Relaxed structures from a DFT study of these cases:
- Ge2H6 adsorbed on amorphous Si2N2O with 1.7 NH2, 3.4 OH and 3.4 NH per nm²
- the reaction Ge2H6 → Ge2H5* + H* (with the H going to the surface's N or O, opening one of the surface's Si-N bonds) on amorphous Si2N2O with 1.7 NH2, 3.4 OH and 3.4 NH per nm²
- the reaction O-H* + Ge2H6 → O-GeH2(GeH3)* + H2 on amorphous Si2N2O with 1.7 NH2, 3.4 OH and 3.4 NH per nm²
- the reaction N-H* + Ge2H6 → N-GeH3* + GeH4 on amorphous Si2N2O with 1.7 NH2, 3.4 OH and 3.4 NH per nm²
- the reaction O-H* + Ge2H6 → O-GeH3* + GeH4 on amorphous Si2N2O with 1.7 NH2, 3.4 OH and 3.4 NH per nm²
- the reaction N-H* + Ge2H6 → N-GeH2(GeH3)* + H2 on amorphous Si2N2O with 1.7 NH2, 3.4 OH and 3.4 NH per nm²

They can include metastable forms and reference structures, such as a clean host or a free molecule. Learned potentials proposed many of the starting structures, and made any amorphous part.

A slab (GeH26N38O18Si35), relaxed in r2SCAN+rVV10 with the first 43 atoms held:
118
Lattice="10.922 0 0 0.0679 10.7905 0 0 0 30" pbc="T T F"
H 0.708 9.594 6
H 10.115 7.177 6.79
N 0.896 10.101 6.853
H 7.608 5.787 6.981
H 4.85 7.588 7.139
H 3.106 3.447 7.18
H 0.412 4.178 7.15
H 6.426 8.573 7.28
H 3.903 5.499 7.486
H 7.761 3.693 7.649
O 9.733 1.228 7.785
H 4.053 0.94 7.923
N 7.094 8.241 7.956
Si 10.594 10.637 7.956
N 2.712 3.195 8.079
Si 4.576 6.609 8.206
Si 7.427 6.565 8.23
Si 10.137 7.73 8.165
N 9.49 9.339 8.226
N 7.232 0.273 8.261
Si 1.631 9.395 8.302
H 3.095 9.39 8.338
N 7.762 3.068 8.436
Si 1.142 3.917 8.402
H 6.286 0.528 8.525
Si 8.35 1.5 8.583
N 0.922 7.84 8.628
Si 3.59 1.934 8.909
Si 7.85 9.495 8.861
N 6.018 6.035 9.082
N 8.939 6.819 9.06
N 0.775 10.541 9.269
N 3.588 7.161 9.469
O 0.424 2.97 9.571
N 1.164 5.246 9.554
Si 1.85 6.815 9.665
O 4.874 2.335 9.835
O 2.588 1.441 10.069
Si 8.107 3.356 10.133
N 8.503 1.684 10.304
N 9.365 4.446 10.44
Si 9.002 6.091 10.548
Si 0.161 4.258 10.594
Si 1.457 0.441 10.608
N 7.649 9.659 10.615
Si 6.161 5.466 10.728
N 6.686 3.828 10.955
Si 3.834 7.179 11.188
Si 7.764 0.538 11.256
Si 5.566 2.566 11.29
O 10.337 6.606 11.291
N 2.103 7.258 11.347
O 2.449 10.037 11.272
N 7.522 6.31 11.383
O 4.797 5.893 11.498
N 0.427 1.041 11.883
N 6.267 1.111 11.974
O 4.391 8.377 12.142
Si 1.805 8.782 12.068
N 0.133 9.108 12.07
O 4.59 3.365 12.292
N 0.419 4.018 12.322
Si 7.955 9.215 12.33
N 8.797 10.732 12.537
Si 10.422 7.641 12.55
Si 10.464 10.612 12.678
Si 0.827 2.414 12.867
Si 7.997 6.416 13.024
N 8.823 7.915 12.972
N 2.446 2.227 13.321
N 6.638 9.343 13.44
Si 5.927 0.19 13.466
Si 3.67 3.378 13.592
Si 10.745 5.074 13.705
N 8.982 5.157 13.747
N 0.363 6.742 13.701
N 2.308 8.682 13.72
Si 3.986 8.981 13.661
N 4.312 10.69 13.761
O 3.164 4.824 14.095
O 10.902 2.144 14.267
N 6.861 6.446 14.275
O 10.725 10.466 14.305
Si 3.242 1.133 14.415
O 6.604 1.037 14.705
Si 6.444 8.092 14.714
Si 1.373 7.674 14.775
N 4.354 2.435 14.877
O 6.734 3.76 14.899
Si 7.711 5.057 14.97
N 4.773 8.21 14.95
Si 0.33 0.871 15.232
N 0.6 4.575 15.155
Si 5.995 2.388 15.395
H 4.241 7.47 15.403
N 2.015 0.681 15.519
H 0.327 3.682 15.536
Si 2.242 5.013 15.461
H 10.778 9.09 15.517
N 2.348 6.679 15.782
O 0.493 8.471 15.9
O 7.345 8.476 16.025
H 2.29 10.761 16.214
H 3.33 3.368 16.426
H 7.769 7.72 16.449
N 8.295 5.278 16.553
H 9.563 0.783 16.688
O 10.51 0.951 16.666
O 2.821 4.146 16.707
H 9.273 5.519 16.652
H 2.205 6.917 16.757
N 6.229 2.194 17.066
H 8.022 4.619 17.267
H 5.452 10.348 17.278
H 7.821 0.02 17.598
H 5.858 2.899 17.688
Ge 6.408 0.529 17.853
H 6.186 0.752 19.346

A slab (H24N38O18Si35), relaxed in r2SCAN+rVV10 with the first 43 atoms held:
115
Lattice="10.922 0 0 0.0679 10.7905 0 0 0 30" pbc="T T F"
H 0.708 9.594 6
H 10.115 7.177 6.79
N 0.896 10.101 6.853
H 7.608 5.787 6.981
H 4.85 7.588 7.139
H 3.106 3.447 7.18
H 0.412 4.178 7.15
H 6.426 8.573 7.28
H 3.903 5.499 7.486
H 7.761 3.693 7.649
O 9.733 1.228 7.785
H 4.053 0.94 7.923
N 7.094 8.241 7.956
Si 10.594 10.637 7.956
N 2.712 3.195 8.079
Si 4.576 6.609 8.206
Si 7.427 6.565 8.23
Si 10.137 7.73 8.165
N 9.49 9.339 8.226
N 7.232 0.273 8.261
Si 1.631 9.395 8.302
H 3.095 9.39 8.338
N 7.762 3.068 8.436
Si 1.142 3.917 8.402
H 6.286 0.528 8.525
Si 8.35 1.5 8.583
N 0.922 7.84 8.628
Si 3.59 1.934 8.909
Si 7.85 9.495 8.861
N 6.018 6.035 9.082
N 8.939 6.819 9.06
N 0.775 10.541 9.269
N 3.588 7.161 9.469
O 0.424 2.97 9.571
N 1.164 5.246 9.554
Si 1.85 6.815 9.665
O 4.874 2.335 9.835
O 2.588 1.441 10.069
Si 8.107 3.356 10.133
N 8.503 1.684 10.304
N 9.365 4.446 10.44
Si 9.002 6.091 10.548
Si 0.161 4.258 10.594
Si 1.458 0.44 10.608
N 7.652 9.657 10.614
Si 6.162 5.466 10.729
N 6.686 3.828 10.954
Si 3.834 7.178 11.188
Si 7.765 0.536 11.254
Si 5.567 2.564 11.289
O 10.337 6.606 11.29
N 2.103 7.256 11.347
O 2.45 10.036 11.27
N 7.522 6.309 11.388
O 4.796 5.891 11.498
N 0.431 1.041 11.884
N 6.265 1.106 11.965
O 4.39 8.375 12.141
Si 1.806 8.781 12.067
N 0.134 9.107 12.07
O 4.598 3.36 12.301
N 0.42 4.018 12.322
Si 7.957 9.213 12.328
Si 10.423 7.64 12.55
N 8.798 10.73 12.535
Si 10.465 10.613 12.677
Si 0.831 2.416 12.867
Si 7.998 6.416 13.03
N 8.824 7.915 12.973
N 2.45 2.228 13.327
N 6.636 9.342 13.433
Si 5.926 0.188 13.457
Si 3.677 3.374 13.601
Si 10.745 5.072 13.707
N 0.363 6.741 13.701
N 2.308 8.681 13.719
Si 3.985 8.98 13.66
N 8.981 5.154 13.753
N 4.312 10.689 13.759
O 3.172 4.822 14.101
O 10.902 2.146 14.263
N 6.871 6.455 14.292
O 10.727 10.467 14.304
Si 3.243 1.13 14.418
O 6.61 1.038 14.685
Si 6.445 8.103 14.718
Si 1.373 7.673 14.775
N 4.359 2.429 14.888
O 6.731 3.764 14.926
N 4.772 8.211 14.95
Si 7.714 5.061 14.985
Si 0.33 0.874 15.229
N 0.603 4.573 15.154
Si 6.006 2.375 15.393
H 4.243 7.467 15.399
N 2.014 0.679 15.522
H 0.328 3.684 15.541
Si 2.244 5.012 15.463
H 10.782 9.094 15.514
N 2.348 6.679 15.782
O 0.492 8.471 15.898
O 7.336 8.522 16.025
H 2.284 10.756 16.213
H 3.336 3.371 16.429
H 7.748 7.781 16.483
N 8.297 5.273 16.568
H 9.544 0.861 16.652
O 10.5 0.961 16.658
O 2.821 4.145 16.71
H 9.262 5.556 16.669
H 2.207 6.918 16.757
N 6.297 2.188 17.063
H 8.059 4.582 17.264
H 6.243 1.254 17.443
H 5.914 2.851 17.72

A slab (GeH26N38O18Si35), relaxed in r2SCAN+rVV10 with the first 43 atoms held:
118
Lattice="10.922 0 0 0.0679 10.7905 0 0 0 30" pbc="T T F"
H 0.708 9.594 6
H 10.115 7.177 6.79
N 0.896 10.101 6.853
H 7.608 5.787 6.981
H 4.85 7.588 7.139
H 3.106 3.447 7.18
H 0.412 4.178 7.15
H 6.426 8.573 7.28
H 3.903 5.499 7.486
H 7.761 3.693 7.649
O 9.733 1.228 7.785
H 4.053 0.94 7.923
N 7.094 8.241 7.956
Si 10.594 10.637 7.956
N 2.712 3.195 8.079
Si 4.576 6.609 8.206
Si 7.427 6.565 8.23
Si 10.137 7.73 8.165
N 9.49 9.339 8.226
N 7.232 0.273 8.261
Si 1.631 9.395 8.302
H 3.095 9.39 8.338
N 7.762 3.068 8.436
Si 1.142 3.917 8.402
H 6.286 0.528 8.525
Si 8.35 1.5 8.583
N 0.922 7.84 8.628
Si 3.59 1.934 8.909
Si 7.85 9.495 8.861
N 6.018 6.035 9.082
N 8.939 6.819 9.06
N 0.775 10.541 9.269
N 3.588 7.161 9.469
O 0.424 2.97 9.571
N 1.164 5.246 9.554
Si 1.85 6.815 9.665
O 4.874 2.335 9.835
O 2.588 1.441 10.069
Si 8.107 3.356 10.133
N 8.503 1.684 10.304
N 9.365 4.446 10.44
Si 9.002 6.091 10.548
Si 0.161 4.258 10.594
Si 1.456 0.442 10.608
N 7.652 9.658 10.612
Si 6.163 5.466 10.73
N 6.686 3.828 10.954
Si 3.833 7.174 11.187
Si 7.764 0.537 11.254
Si 5.566 2.566 11.291
O 10.336 6.608 11.291
N 2.102 7.257 11.346
O 2.449 10.037 11.269
N 7.525 6.309 11.389
O 4.795 5.888 11.497
N 0.428 1.041 11.886
N 6.266 1.108 11.969
O 4.39 8.371 12.139
Si 1.804 8.782 12.064
N 0.133 9.11 12.07
O 4.597 3.358 12.306
N 0.419 4.02 12.323
Si 7.956 9.211 12.322
N 8.793 10.73 12.537
Si 10.425 7.641 12.551
Si 10.461 10.613 12.679
Si 0.827 2.418 12.869
Si 8.006 6.419 13.031
N 8.826 7.919 12.975
N 2.448 2.226 13.32
N 6.63 9.332 13.421
Si 5.924 0.181 13.454
Si 3.671 3.372 13.603
Si 10.75 5.075 13.715
N 0.369 6.743 13.699
N 2.307 8.683 13.715
Si 3.982 8.977 13.653
N 8.992 5.17 13.767
N 4.31 10.683 13.75
O 3.182 4.82 14.111
O 10.905 2.144 14.268
N 6.86 6.445 14.273
O 10.71 10.466 14.309
Si 3.239 1.122 14.404
O 6.587 1.013 14.71
Si 6.432 8.081 14.701
O 6.789 3.696 14.76
Si 1.377 7.673 14.773
N 4.348 2.417 14.89
N 4.761 8.203 14.948
Si 7.7 5.032 14.959
N 0.62 4.569 15.147
Si 0.335 0.871 15.226
Si 5.996 2.402 15.353
H 4.226 7.45 15.377
N 2.017 0.657 15.505
Si 2.249 5.012 15.47
H 10.793 9.096 15.502
H 0.287 3.741 15.613
N 2.357 6.683 15.778
O 0.506 8.482 15.897
O 7.316 8.443 16.02
H 2.277 10.696 16.159
H 3.406 3.436 16.479
N 8.219 5.064 16.569
H 9.583 0.759 16.678
O 10.527 0.947 16.669
O 2.813 4.161 16.731
H 2.211 6.919 16.754
H 8.829 5.814 16.86
N 6.149 2.488 17.051
H 5.604 10.158 17.216
H 7.54 4.851 17.285
Ge 7.008 9.58 17.339
H 8.058 10.684 17.255
H 7.073 2.531 17.455
H 5.541 1.931 17.632
H 7.186 8.783 18.626

A slab (H24N38O18Si35), relaxed in r2SCAN+rVV10 with the first 43 atoms held:
115
Lattice="10.922 0 0 0.0679 10.7905 0 0 0 30" pbc="T T F"
H 0.708 9.594 6
H 10.115 7.177 6.79
N 0.896 10.101 6.853
H 7.608 5.787 6.981
H 0.412 4.178 7.15
H 4.85 7.588 7.139
H 3.106 3.447 7.18
H 6.426 8.573 7.28
H 3.903 5.499 7.486
H 7.761 3.693 7.649
O 9.733 1.228 7.785
H 4.053 0.94 7.923
N 7.094 8.241 7.956
Si 10.594 10.637 7.956
N 2.712 3.195 8.079
Si 4.576 6.609 8.206
Si 7.427 6.565 8.23
Si 10.137 7.73 8.165
N 9.49 9.339 8.226
N 7.232 0.273 8.261
Si 1.631 9.395 8.302
H 3.095 9.39 8.338
N 7.762 3.068 8.436
Si 1.142 3.917 8.402
H 6.286 0.528 8.525
Si 8.35 1.5 8.583
N 0.922 7.84 8.628
Si 3.59 1.934 8.909
Si 7.85 9.495 8.861
N 6.018 6.035 9.082
N 8.939 6.819 9.06
N 0.775 10.541 9.269
N 3.588 7.161 9.469
O 0.424 2.97 9.571
N 1.164 5.246 9.554
Si 1.85 6.815 9.665
O 4.874 2.335 9.835
O 2.588 1.441 10.069
Si 8.107 3.356 10.133
N 8.503 1.684 10.304
N 9.365 4.446 10.44
Si 9.002 6.091 10.548
Si 0.161 4.258 10.594
Si 1.457 0.44 10.609
N 7.652 9.651 10.61
Si 6.16 5.463 10.727
N 6.685 3.826 10.953
Si 7.763 0.532 11.246
Si 3.833 7.173 11.187
Si 5.569 2.56 11.29
O 10.336 6.606 11.294
N 2.102 7.255 11.347
O 2.449 10.034 11.269
N 7.521 6.309 11.381
O 4.791 5.883 11.495
N 0.435 1.04 11.894
N 6.261 1.094 11.947
O 4.392 8.37 12.137
Si 1.806 8.781 12.067
N 0.135 9.11 12.078
O 4.617 3.348 12.326
N 0.422 4.018 12.325
Si 7.954 9.211 12.325
N 8.795 10.728 12.528
Si 10.419 7.644 12.552
Si 10.459 10.614 12.684
Si 0.839 2.417 12.873
Si 7.993 6.415 13.023
N 8.82 7.913 12.972
N 2.458 2.234 13.337
Si 5.932 0.183 13.445
N 6.634 9.334 13.429
Si 3.686 3.374 13.62
Si 10.744 5.081 13.704
N 8.986 5.164 13.75
N 0.362 6.75 13.706
N 2.314 8.682 13.718
Si 3.993 8.978 13.653
N 4.316 10.688 13.747
O 3.18 4.82 14.121
O 10.923 2.145 14.28
N 6.848 6.434 14.265
O 10.7 10.47 14.315
Si 3.25 1.122 14.413
O 6.611 1.05 14.652
Si 6.444 8.086 14.712
Si 1.376 7.679 14.775
N 4.35 2.425 14.922
O 6.787 3.715 14.857
N 4.772 8.211 14.948
Si 7.709 5.049 14.963
Si 0.335 0.86 15.229
N 0.59 4.581 15.157
Si 6.007 2.376 15.381
H 4.242 7.468 15.397
N 2.024 0.623 15.5
H 0.333 3.669 15.499
Si 2.232 5.011 15.469
H 10.759 9.076 15.542
N 2.343 6.679 15.786
O 0.517 8.493 15.908
O 7.343 8.467 16.02
H 2.275 10.576 16.045
H 3.397 3.429 16.438
H 7.776 7.71 16.434
N 8.268 5.291 16.55
O 10.458 0.962 16.638
O 2.769 4.118 16.715
H 9.258 5.445 16.687
H 2.2 6.918 16.761
N 6.192 2.317 17.08
H 7.865 4.753 17.302
H 0.071 1.081 17.423
H 7.084 1.968 17.408
H 5.459 1.861 17.604
